Relaxed surfaces of Cs3Ga13As10 (P42/mmc)

Miller indices refer to the conventional cell with roughly a = 10.8 Å, c = 10.8 Å. A slab's termination, or an adsorbate's site, needn't be the most stable one. Unless it was free, the lattice is the bulk crystal's, which may come from another functional.

A (101) slab (40 As, 12 Cs and 52 Ga atoms), relaxed in r2SCAN:
104
Lattice="10.8512 0 0 0 15.2946 0 0 0 31.6742" pbc="T T F"
As 8.189 11.374 8.083
Cs 8.024 3.668 8.161
As 3.345 7.569 9.05
As 2.063 0.008 9.062
As 8.71 0.014 9.057
As 7.478 7.544 9.073
Cs 5.36 13.533 9.139
Ga 10.816 1.095 9.465
Ga 5.401 6.36 9.46
Ga 7.001 9.966 9.578
Ga 9.258 12.933 9.564
Cs 0.075 9.543 9.814
Ga 0.887 13.354 9.843
Ga 4.551 9.483 9.886
As 5.405 1.86 10.012
Ga 0.012 5.735 10.476
Ga 0.021 3.281 10.562
Ga 5.362 4.196 10.708
Ga 3.356 0.868 11.029
Ga 7.463 0.864 11.041
Ga 2.18 6.787 11.103
Ga 8.654 6.763 11.079
As 1.992 2.776 12.033
As 8.841 2.784 12.023
As 3.46 10.419 12.017
As 7.433 10.445 12.031
As 2.028 12.438 11.963
As 8.819 12.446 12.007
As 3.396 4.779 12.103
As 7.408 4.768 12.08
Ga 3.404 14.345 12.806
Ga 7.449 14.35 12.819
Ga 8.82 8.563 12.946
Ga 2.065 8.545 12.957
Ga 0.012 11.941 13.427
Ga 5.434 10.845 13.47
Cs 5.421 1.843 13.852
Ga 0.021 9.519 13.935
As 5.423 13.316 13.909
Cs 10.847 5.754 13.971
Ga 9.569 2.278 14.35
Ga 1.269 2.276 14.354
Ga 4.156 5.211 14.426
Ga 6.69 5.219 14.416
As 2.038 15.217 14.775
As 8.816 15.219 14.777
As 3.433 7.566 14.877
As 7.432 7.57 14.864
Ga 5.433 9.024 15.283
Ga 0.002 13.775 15.299
As 2.691 3.74 15.843
As 8.16 3.753 15.832
Cs 2.67 11.392 15.838
Cs 8.181 11.396 15.836
Ga 10.849 9.013 16.375
Ga 5.418 13.763 16.391
As 3.419 15.217 16.81
As 7.418 15.222 16.797
As 2.035 7.569 16.898
As 8.813 7.571 16.899
Ga 6.696 2.282 17.248
Ga 4.161 2.274 17.259
Ga 1.282 5.215 17.324
Ga 9.582 5.217 17.321
Cs 0.004 1.739 17.703
Ga 10.83 13.269 17.739
Cs 5.43 5.65 17.822
As 5.428 9.472 17.765
Ga 10.839 10.846 18.247
Ga 5.417 11.943 18.204
Ga 2.031 14.224 18.729
Ga 8.786 14.242 18.718
Ga 3.402 8.437 18.855
Ga 7.447 8.442 18.868
As 3.443 2.725 19.595
As 7.455 2.714 19.571
As 8.859 4.717 19.642
As 3.418 12.342 19.643
As 2.011 4.709 19.651
As 2.032 10.342 19.667
As 8.823 10.349 19.711
As 7.391 12.369 19.657
Ga 2.197 0.73 20.596
Ga 8.671 0.706 20.571
Ga 3.388 6.629 20.633
Ga 7.496 6.625 20.645
Ga 5.489 3.297 20.966
Ga 10.83 4.212 21.112
Ga 10.839 1.758 21.198
As 5.446 5.633 21.662
Ga 9.964 9.434 21.832
Ga 6.3 13.305 21.788
Cs 10.777 13.245 21.86
Ga 1.593 9.854 22.11
Ga 3.85 12.821 22.096
Ga 5.45 1.133 22.215
Ga 0.036 6.399 22.209
Cs 5.491 9.255 22.535
As 2.141 7.479 22.618
As 8.788 7.485 22.612
As 3.373 15.244 22.602
As 7.506 15.219 22.625
Cs 2.827 3.825 23.513
As 2.662 11.414 23.591

A (110) slab (40 As, 12 Cs and 52 Ga atoms), relaxed in r2SCAN:
104
Lattice="10.7785 0 0 0 15.3459 0 0 0 31.7259" pbc="T T F"
Cs 8.084 7.673 8.19
Ga 8.084 0 8.967
As 7.52 3.951 9.024
As 8.648 11.395 9.024
As 3.261 3.974 9.074
As 2.128 11.371 9.074
Ga 5.398 5.109 9.41
Ga 10.77 10.237 9.41
Ga 6.631 1.776 9.652
Cs 0.169 2.094 9.693
Cs 5.22 13.252 9.693
Ga 9.536 13.569 9.652
Ga 4.269 2.04 9.97
As 10.773 5.737 10.02
As 5.395 9.609 10.02
Ga 1.12 13.306 9.97
Ga 5.345 7.264 10.675
Ga 0.044 8.082 10.675
Ga 2.046 4.823 11.101
Ga 8.71 4.792 11.072
Ga 3.343 10.523 11.101
Ga 7.458 10.554 11.072
As 7.38 1.034 11.982
As 8.788 14.312 11.982
As 3.372 1.019 12.068
As 3.399 6.678 12.095
As 7.365 6.683 12.057
As 1.99 8.668 12.095
As 8.802 8.663 12.057
As 2.017 14.327 12.068
Ga 2.029 2.993 12.911
Ga 8.72 2.976 12.873
Ga 3.36 12.353 12.911
Ga 7.447 12.37 12.873
Ga 5.402 0.548 13.477
Ga 10.766 14.798 13.477
As 10.763 1.919 13.94
Cs 10.76 5.82 13.94
Cs 5.408 9.526 13.94
As 5.404 13.427 13.94
Ga 6.664 6.208 14.433
Ga 9.504 9.138 14.433
Ga 4.119 6.21 14.451
Ga 1.27 9.136 14.451
As 7.368 3.805 14.842
As 8.799 11.54 14.842
As 3.399 3.805 14.864
As 1.99 11.541 14.864
Ga 5.388 2.354 15.272
Ga 0.001 12.992 15.272
Cs 2.695 0 15.869
Cs 8.084 0 15.856
Ga 2.695 7.673 15.874
Ga 8.084 7.673 15.852
Ga 10.777 2.354 16.454
Ga 5.39 12.992 16.454
As 1.979 3.805 16.884
As 8.788 3.805 16.862
As 3.41 11.54 16.884
As 7.38 11.541 16.862
Ga 1.275 6.208 17.292
Ga 9.508 6.21 17.275
Ga 4.114 9.138 17.292
Ga 6.659 9.136 17.275
As 5.374 1.919 17.785
Cs 5.371 5.82 17.785
Cs 0.018 9.526 17.785
As 0.015 13.427 17.785
Ga 0.012 0.548 18.249
Ga 5.377 14.798 18.249
Ga 7.418 2.993 18.814
Ga 8.749 12.353 18.814
Ga 3.331 2.976 18.853
Ga 2.058 12.37 18.853
As 8.788 6.678 19.631
As 7.379 8.668 19.631
As 1.99 1.034 19.744
As 8.761 1.019 19.658
As 1.976 6.683 19.668
As 3.413 8.663 19.668
As 3.399 14.312 19.744
As 7.406 14.327 19.658
Ga 7.436 4.823 20.625
Ga 8.732 10.523 20.625
Ga 3.32 4.792 20.654
Ga 2.069 10.554 20.654
Ga 10.734 7.264 21.051
Ga 5.433 8.082 21.051
As 5.384 5.737 21.706
As 0.005 9.609 21.706
Ga 9.659 2.04 21.756
Ga 6.509 13.306 21.756
Cs 5.558 2.094 22.033
Cs 10.609 13.252 22.033
Ga 1.242 1.776 22.074
Ga 4.147 13.569 22.074
Ga 0.008 5.109 22.316
Ga 5.381 10.237 22.316
As 2.131 3.951 22.702
As 8.65 3.974 22.652
As 3.258 11.395 22.702
As 7.517 11.371 22.652
Ga 2.695 0 22.759
Cs 2.695 7.673 23.536

A (111) slab (40 As, 12 Cs and 52 Ga atoms), relaxed in r2SCAN:
104
Lattice="15.2946 0 0 7.5959 13.275 0 0 0 29.5424" pbc="T T F"
As 15.197 4.339 8.066
Ga 13.871 2.844 9.42
Ga 17.208 3.946 9.371
Ga 14.557 6.198 9.433
As 7.459 12.075 9.426
As 4.779 7 9.49
As 10.435 7.227 9.475
Cs 5.725 2.988 9.608
Cs 13.369 10.05 9.803
Ga 19.762 9.417 9.894
Cs 18.932 13.268 9.937
As 9.391 3.302 10.048
Ga 8.682 5.615 10.118
Ga 9.675 11.339 10.111
As 11.344 13.103 10.077
Ga 16.181 7.721 10.433
Ga 17.3 9.9 10.375
As 15.222 1.04 10.496
Ga 2.302 1.744 10.489
Ga 11.757 3.623 10.537
As 12.302 6.048 10.528
As 18.036 6.042 10.516
As 15.13 13.26 11.035
Ga 6.565 6.58 11.149
Ga 9.885 9.007 11.137
Ga 6.206 10.756 11.146
As 7.54 8.746 11.979
Ga 8.383 2.089 12.052
Ga 16.539 11.532 12.126
Ga 12.897 12.91 12.08
Ga 14.308 1.093 12.834
As 2.718 2.707 12.787
As 12.333 2.757 12.821
Ga 3.132 5.205 12.823
Ga 12.797 6.794 12.841
As 15.182 7.654 12.778
As 5.61 5.458 13.205
As 11.348 8.808 13.189
Ga 20.888 12.101 13.164
Cs 19.026 8.874 13.316
Cs 9.401 5.382 13.373
Cs 9.458 12.144 13.39
Ga 6.615 3.156 13.514
Ga 18.449 12.413 13.547
As 4.72 1.549 13.627
As 10.313 1.602 13.617
As 15.203 9.97 13.639
Ga 12.855 10.832 13.556
Ga 12.803 4.711 14.309
Ga 16.616 6.254 14.298
Ga 16.088 2.14 14.353
As 7.536 8.774 14.438
As 15.149 4.382 15.104
Ga 6.069 6.902 15.245
Ga 9.882 8.444 15.233
Ga 6.596 11.016 15.19
As 7.481 3.185 15.903
As 12.372 11.554 15.926
As 17.965 11.606 15.916
Ga 4.235 0.742 15.996
Ga 9.83 2.324 15.986
Ga 16.069 10 16.028
Cs 13.227 1.012 16.153
Cs 3.659 4.282 16.226
Cs 13.284 7.773 16.169
As 17.075 7.698 16.338
Ga 1.797 1.055 16.378
As 11.337 4.348 16.353
Ga 9.888 6.362 16.702
Ga 19.552 7.951 16.719
As 10.352 10.399 16.721
Ga 8.377 12.063 16.709
As 7.503 5.502 16.765
As 19.967 10.449 16.756
Ga 6.145 1.624 17.416
Ga 9.788 0.246 17.462
Ga 14.302 11.066 17.491
As 15.144 4.41 17.563
Ga 16.479 2.4 18.397
Ga 12.8 4.149 18.405
Ga 16.12 6.576 18.393
As 15.151 13.171 18.507
As 4.648 7.114 19.027
As 10.383 7.108 19.015
Ga 10.928 9.532 19.006
As 7.462 12.116 19.046
Ga 6.504 5.435 19.109
Ga 20.383 11.412 19.053
Ga 5.385 3.256 19.168
Ga 13.01 1.816 19.432
Ga 14.003 7.541 19.425
As 11.341 0.053 19.465
As 13.294 9.854 19.494
Ga 2.923 3.739 19.649
Cs 11.349 13.163 19.606
Cs 9.316 3.105 19.739
Cs 16.96 10.167 19.934
As 15.226 1.08 20.117
As 12.249 5.929 20.068
As 17.906 6.156 20.053
Ga 8.128 6.958 20.109
Ga 8.814 10.312 20.122
Ga 5.477 9.209 20.171
As 7.487 8.817 21.476

A (211) slab (60 As, 18 Cs and 78 Ga atoms), relaxed in r2SCAN with the first 64 atoms held:
156
Lattice="15.2946 0 0 0.1028 18.7527 0 0 0 30.2707" pbc="T T F"
Ga 9.128 5.802 12.615
Ga 13.886 15.206 12.583
As 11.475 6.616 12.941
As 7.647 7.837 12.906
Cs 15.295 7.822 12.885
As 11.456 9.081 12.922
As 11.537 15.993 12.923
As 15.346 17.237 12.94
As 11.518 18.457 12.904
Cs 7.699 17.252 12.961
Ga 13.762 0.519 13.231
Ga 9.107 9.868 13.263
Ga 8.148 1.952 13.78
Ga 14.72 11.369 13.752
Cs 1.906 1.628 14.01
Ga 5.697 1.601 14.029
As 1.91 10.966 14.038
Cs 5.748 10.978 14.029
Ga 2.901 5.078 14.066
As 3.839 7.441 14.086
Ga 4.748 14.456 14.084
As 3.88 16.8 14.08
As 14.315 13.712 14.542
As 8.637 4.317 14.573
As 14.253 4.336 14.56
As 8.678 13.677 14.567
Ga 9.941 0.48 14.825
Ga 12.907 9.9 14.794
Ga 6.188 7.503 14.941
Ga 1.532 16.84 14.956
Ga 4.695 3.606 15.111
Ga 2.95 12.999 15.118
Ga 12.344 5.838 15.153
Ga 10.6 15.231 15.16
Ga 13.762 1.997 15.314
Ga 9.107 11.334 15.33
Ga 5.353 18.357 15.446
Ga 2.387 8.937 15.477
As 0.98 5.125 15.729
As 6.616 5.161 15.704
As 1.041 14.501 15.711
As 6.657 14.52 15.698
As 11.415 2.037 16.191
Ga 10.546 4.381 16.187
Cs 9.546 7.859 16.242
As 13.385 7.871 16.233
As 11.456 11.396 16.185
Ga 12.393 13.759 16.205
Ga 9.598 17.236 16.242
Cs 13.388 17.209 16.261
Ga 0.575 7.468 16.519
Ga 7.147 16.885 16.49
Ga 6.188 8.969 17.008
Ga 1.532 18.318 17.04
Cs 7.596 1.585 17.31
As 15.243 1.6 17.331
As 3.757 2.844 17.347
As 3.839 9.756 17.348
As 3.819 12.221 17.329
As 3.777 0.38 17.366
As 7.647 11 17.365
Cs 15.295 11.015 17.386
Ga 1.408 3.631 17.688
Ga 6.166 13.035 17.656
Cs 7.711 13.97 8.246
As 3.923 15.328 8.339
As 3.996 12.865 8.356
As 15.319 14.22 8.52
Ga 1.657 12.525 8.807
Ga 1.685 15.866 9.189
Cs 13.281 17.243 9.179
Cs 9.746 7.813 9.418
Ga 0.558 8.126 9.394
As 11.447 4.289 9.475
Ga 13.482 7.738 9.454
As 11.503 13.782 9.529
As 9.507 17.121 9.545
Ga 7.136 17.658 9.746
As 0.832 1.134 9.92
As 6.554 1.288 9.923
As 6.75 10.614 9.939
Ga 12.054 2.053 10.123
As 1.049 10.559 10.134
Ga 2.325 6.617 10.231
Ga 11.004 11.588 10.296
Ga 5.214 16.076 10.312
Ga 13.816 13.782 10.496
Ga 4.743 12.109 10.634
Ga 10.361 0.313 10.684
Ga 12.582 9.726 10.66
Ga 2.723 2.473 10.844
Ga 9.532 4.078 10.846
Ga 12.943 5.762 10.882
Ga 1.479 17.699 10.913
Ga 10.081 15.161 11.028
As 8.541 1.875 11.295
As 14.277 1.995 11.298
Ga 6.058 8.752 11.282
As 8.653 11.374 11.313
As 14.348 11.409 11.277
Cs 5.708 4.642 11.643
Ga 4.783 1.176 11.712
Ga 1.965 4.682 11.739
As 3.735 8.251 11.74
Ga 2.953 10.654 11.731
As 5.775 14.097 11.795
As 3.85 17.611 11.756
Ga 14.787 4.387 11.957
Cs 1.917 14.149 12.045
Ga 8.258 13.737 12.082
Cs 13.377 4.688 18.226
Ga 7.037 5.1 18.189
Ga 0.508 14.45 18.313
As 11.445 1.226 18.514
As 9.52 4.74 18.476
Ga 12.342 8.183 18.539
As 11.56 10.586 18.531
Ga 13.33 14.155 18.532
Cs 9.587 14.195 18.627
Ga 10.512 17.661 18.559
As 0.947 7.428 18.994
As 6.642 7.463 18.958
Ga 9.236 10.085 18.989
As 1.017 16.842 18.972
As 6.754 16.962 18.975
Ga 5.213 3.676 19.243
Ga 13.816 1.138 19.357
Ga 2.351 13.075 19.389
Ga 5.762 14.76 19.425
Ga 12.571 16.365 19.427
Ga 10.552 6.728 19.636
Ga 2.713 9.111 19.611
Ga 4.933 18.524 19.587
Ga 1.479 5.055 19.774
Ga 10.081 2.761 19.959
Ga 4.291 7.249 19.975
Ga 12.97 12.22 20.04
As 14.245 8.278 20.137
Ga 3.24 16.784 20.147
As 8.545 8.223 20.332
As 8.741 17.549 20.348
As 14.462 17.703 20.351
Ga 8.159 1.179 20.525
As 5.788 1.716 20.725
As 3.792 5.055 20.742
Ga 1.812 11.099 20.817
As 3.847 14.548 20.796
Ga 14.737 10.711 20.877
Cs 5.549 11.024 20.853
Cs 2.013 1.594 21.092
Ga 13.609 2.971 21.082
Ga 13.637 6.312 21.463
As 15.27 4.617 21.751
As 11.371 3.51 21.932
As 11.299 5.972 21.915
Cs 7.583 4.867 22.025

A (102) slab (60 As, 18 Cs and 78 Ga atoms), relaxed in r2SCAN with the first 56 atoms held:
156
Lattice="10.8512 0 0 0 24.2316 0 0 0 30.5226" pbc="T T F"
As 3.425 2.113 12.679
As 7.426 2.113 12.679
Ga 1.277 10.588 13.017
Ga 9.574 10.588 13.017
As 2.015 12.966 13.307
As 8.836 12.966 13.307
Ga 0 14.515 13.317
Cs 5.426 10.852 13.548
Cs 2.666 16.91 13.548
Cs 8.185 16.91 13.548
Cs 5.426 22.968 13.548
Ga 0 19.305 13.779
As 2.015 20.855 13.789
As 8.836 20.855 13.789
Ga 1.277 23.232 14.079
Ga 9.574 23.232 14.079
As 3.425 7.476 14.417
As 7.426 7.476 14.417
Cs 0 2.406 14.734
Ga 2.042 5.36 14.687
Ga 8.809 5.36 14.687
As 5.426 14.499 14.745
Ga 5.426 18.989 14.862
Ga 4.158 1.778 15.046
Ga 6.693 1.778 15.046
As 2.015 9.383 15.086
As 8.836 9.383 15.086
Ga 3.368 13.186 15.398
Ga 7.483 13.186 15.398
Ga 0 15.647 15.596
As 3.425 20.235 15.713
As 7.426 20.235 15.713
Ga 5.426 7.401 15.924
Ga 0 5.993 15.961
Ga 5.426 16.701 15.998
Ga 0 18.109 15.961
As 2.692 24.167 15.961
As 8.159 24.167 15.961
As 3.425 3.866 16.209
As 7.426 3.866 16.209
Ga 0 8.455 16.327
Ga 3.368 10.916 16.525
Ga 7.483 10.916 16.525
As 2.015 14.719 16.837
As 8.836 14.719 16.837
Ga 4.158 22.324 16.876
Ga 6.693 22.324 16.876
Ga 5.426 5.113 17.061
As 5.426 9.602 17.177
Ga 2.042 18.741 17.235
Ga 8.809 18.741 17.235
Cs 0 21.695 17.189
As 3.425 16.626 17.506
As 7.426 16.626 17.506
Ga 1.277 0.87 17.843
Ga 9.574 0.87 17.843
As 2.157 22.743 8.326
As 8.694 22.743 8.326
Cs 5.426 20.389 8.365
Cs 5.426 8.221 8.462
Ga 1.208 20.576 8.638
Ga 9.643 20.576 8.638
Cs 2.722 2.35 8.72
Cs 8.129 2.35 8.72
As 2.132 6.398 8.668
As 8.719 6.398 8.668
Ga 0 23.641 9.066
Ga 0 5.293 9.317
As 3.548 17.225 9.384
As 7.303 17.225 9.384
Ga 1.215 8.455 9.566
Ga 9.636 8.455 9.566
Ga 3.957 11.547 9.673
Ga 6.894 11.547 9.673
Cs 0 12.214 9.827
As 5.426 24.19 9.789
Ga 2.178 15.424 10.284
Ga 8.674 15.424 10.284
As 2.122 19.022 10.286
As 8.729 19.022 10.286
Ga 3.406 22.898 10.514
Ga 7.445 22.898 10.514
Ga 5.426 4.391 10.605
As 3.407 5.755 10.822
As 7.444 5.755 10.822
Ga 0 1.179 10.853
Ga 5.426 17.119 11.049
As 2.704 9.696 11.114
As 8.147 9.696 11.114
Ga 5.426 1.935 11.235
Ga 0 3.647 11.153
Ga 0 15.791 11.204
As 3.442 13.516 11.353
As 7.409 13.516 11.353
Ga 0 18.254 11.491
Ga 3.406 20.636 11.691
Ga 7.445 20.636 11.691
As 2.027 0.205 12.015
As 8.824 0.205 12.015
Ga 4.156 7.81 12.028
Ga 6.696 7.81 12.028
Ga 5.426 14.833 12.221
Ga 2.074 4.269 12.393
Ga 8.777 4.269 12.393
As 5.426 19.303 12.351
Cs 0 7.25 12.694
As 2.022 3.246 18.144
As 8.83 3.246 18.144
Ga 0 4.774 18.148
Cs 5.426 1.243 18.218
Cs 5.426 13.512 18.187
Cs 2.684 7.074 18.342
Cs 8.167 7.074 18.342
Ga 0 9.619 18.539
As 2.004 11.141 18.613
As 8.847 11.141 18.613
Ga 1.297 13.541 18.954
Ga 9.554 13.541 18.954
As 3.434 22.053 19.258
As 7.417 22.053 19.258
Ga 2.279 19.769 19.543
Ga 8.573 19.769 19.543
As 5.426 4.805 19.563
Ga 5.426 9.231 19.681
As 2.071 23.976 19.933
As 8.78 23.976 19.933
Ga 4.159 16.397 19.998
Ga 6.692 16.397 19.998
Cs 0 16.824 20.194
Ga 3.31 3.676 20.317
Ga 7.541 3.676 20.317
Ga 0 20.317 20.354
Ga 0 5.787 20.501
As 3.402 10.491 20.524
As 7.449 10.491 20.524
Ga 0 8.278 20.572
As 2.686 14.461 20.828
As 8.166 14.461 20.828
Ga 5.426 22.049 20.808
Ga 0 22.788 20.805
Ga 5.426 6.96 20.875
Ga 3.703 1.31 21.112
Ga 7.149 1.31 21.112
Ga 5.426 19.594 21.243
Ga 4.183 12.697 21.295
Ga 6.668 12.697 21.295
As 3.358 18.363 21.257
As 7.494 18.363 21.257
Ga 2.113 8.51 21.631
Ga 8.738 8.51 21.631
As 1.979 4.966 21.887
As 8.872 4.966 21.887
Cs 0 11.943 22.114
As 5.426 24.172 22.105
As 3.524 6.788 22.473
As 7.327 6.788 22.473

A (102) slab (60 As, 18 Cs and 78 Ga atoms), relaxed in r2SCAN with the first 56 atoms held:
156
Lattice="10.8512 0 0 0 24.2316 0 0 0 30.5226" pbc="T T F"
As 3.425 2.113 12.679
As 7.426 2.113 12.679
Ga 1.277 10.588 13.017
Ga 9.574 10.588 13.017
As 2.015 12.966 13.307
As 8.836 12.966 13.307
Ga 0 14.515 13.317
Cs 5.426 10.852 13.548
Cs 2.666 16.91 13.548
Cs 8.185 16.91 13.548
Cs 5.426 22.968 13.548
Ga 0 19.305 13.779
As 2.015 20.855 13.789
As 8.836 20.855 13.789
Ga 1.277 23.232 14.079
Ga 9.574 23.232 14.079
As 3.425 7.476 14.417
As 7.426 7.476 14.417
Cs 0 2.406 14.734
Ga 2.042 5.36 14.687
Ga 8.809 5.36 14.687
As 5.426 14.499 14.745
Ga 5.426 18.989 14.862
Ga 4.158 1.778 15.046
Ga 6.693 1.778 15.046
As 2.015 9.383 15.086
As 8.836 9.383 15.086
Ga 3.368 13.186 15.398
Ga 7.483 13.186 15.398
Ga 0 15.647 15.596
As 3.425 20.235 15.713
As 7.426 20.235 15.713
Ga 5.426 7.401 15.924
Ga 0 5.993 15.961
Ga 5.426 16.701 15.998
Ga 0 18.109 15.961
As 2.692 24.167 15.961
As 8.159 24.167 15.961
As 3.425 3.866 16.209
As 7.426 3.866 16.209
Ga 0 8.455 16.327
Ga 3.368 10.916 16.525
Ga 7.483 10.916 16.525
As 2.015 14.719 16.837
As 8.836 14.719 16.837
Ga 4.158 22.324 16.876
Ga 6.693 22.324 16.876
Ga 5.426 5.113 17.061
As 5.426 9.602 17.177
Ga 2.042 18.741 17.235
Ga 8.809 18.741 17.235
Cs 0 21.695 17.189
As 3.425 16.626 17.506
As 7.426 16.626 17.506
Ga 1.277 0.87 17.843
Ga 9.574 0.87 17.843
As 2.162 22.75 8.319
As 8.689 22.75 8.319
Cs 5.426 20.383 8.358
Cs 5.426 8.236 8.465
Ga 1.203 20.585 8.649
Ga 9.648 20.585 8.649
Cs 2.721 2.331 8.71
Cs 8.13 2.331 8.71
As 2.135 6.387 8.678
As 8.716 6.387 8.678
Ga 0 23.633 9.064
Ga 0 5.287 9.333
As 3.548 17.229 9.39
As 7.303 17.229 9.39
Ga 1.215 8.449 9.568
Ga 9.636 8.449 9.568
Ga 3.96 11.559 9.681
Ga 6.891 11.559 9.681
Cs 0 12.215 9.823
As 5.426 24.192 9.791
Ga 2.178 15.427 10.282
Ga 8.673 15.427 10.282
As 2.116 19.028 10.291
As 8.735 19.028 10.291
Ga 3.404 22.899 10.509
Ga 7.447 22.899 10.509
Ga 5.426 4.388 10.584
As 3.405 5.752 10.827
As 7.447 5.752 10.827
Ga 0 1.17 10.853
As 2.702 9.694 11.11
As 8.149 9.694 11.11
Ga 5.426 17.122 11.051
Ga 5.426 1.935 11.234
Ga 0 3.636 11.158
Ga 0 15.79 11.203
As 3.444 13.521 11.358
As 7.407 13.521 11.358
Ga 0 18.251 11.492
Ga 3.404 20.639 11.689
Ga 7.447 20.639 11.689
As 2.026 0.204 12.017
As 8.825 0.204 12.017
Ga 4.154 7.813 12.025
Ga 6.697 7.813 12.025
Ga 5.426 14.839 12.223
Ga 2.072 4.264 12.395
Ga 8.779 4.264 12.395
As 5.426 19.308 12.352
Cs 0 7.25 12.698
As 2.023 3.245 18.144
As 8.828 3.245 18.144
Cs 5.426 1.243 18.22
Ga 0 4.774 18.15
Cs 5.426 13.511 18.187
Cs 2.684 7.076 18.341
Cs 8.167 7.076 18.341
Ga 0 9.62 18.54
As 2.005 11.141 18.614
As 8.847 11.141 18.614
Ga 1.298 13.539 18.953
Ga 9.554 13.539 18.953
As 3.434 22.053 19.259
As 7.417 22.053 19.259
Ga 2.283 19.767 19.544
Ga 8.568 19.767 19.544
As 5.426 4.806 19.563
Ga 5.426 9.232 19.679
As 2.071 23.977 19.934
As 8.78 23.977 19.934
Ga 4.159 16.394 19.998
Ga 6.692 16.394 19.998
Cs 0 16.824 20.104
Ga 3.311 3.675 20.316
Ga 7.54 3.675 20.316
Ga 0 20.312 20.357
Ga 0 5.79 20.503
As 3.402 10.489 20.523
As 7.45 10.489 20.523
Ga 0 8.28 20.576
As 2.682 14.461 20.831
As 8.169 14.461 20.831
Ga 5.426 22.051 20.806
Ga 0 22.787 20.795
Ga 5.426 6.962 20.874
Ga 3.701 1.31 21.115
Ga 7.151 1.31 21.115
Ga 5.426 19.595 21.243
Ga 4.182 12.698 21.293
Ga 6.669 12.698 21.293
As 3.359 18.362 21.258
As 7.492 18.362 21.258
Ga 2.113 8.512 21.634
Ga 8.738 8.512 21.634
As 1.98 4.968 21.884
As 8.872 4.968 21.884
Cs 0 11.947 22.111
As 5.426 24.173 22.105
As 3.525 6.787 22.474
As 7.327 6.787 22.474
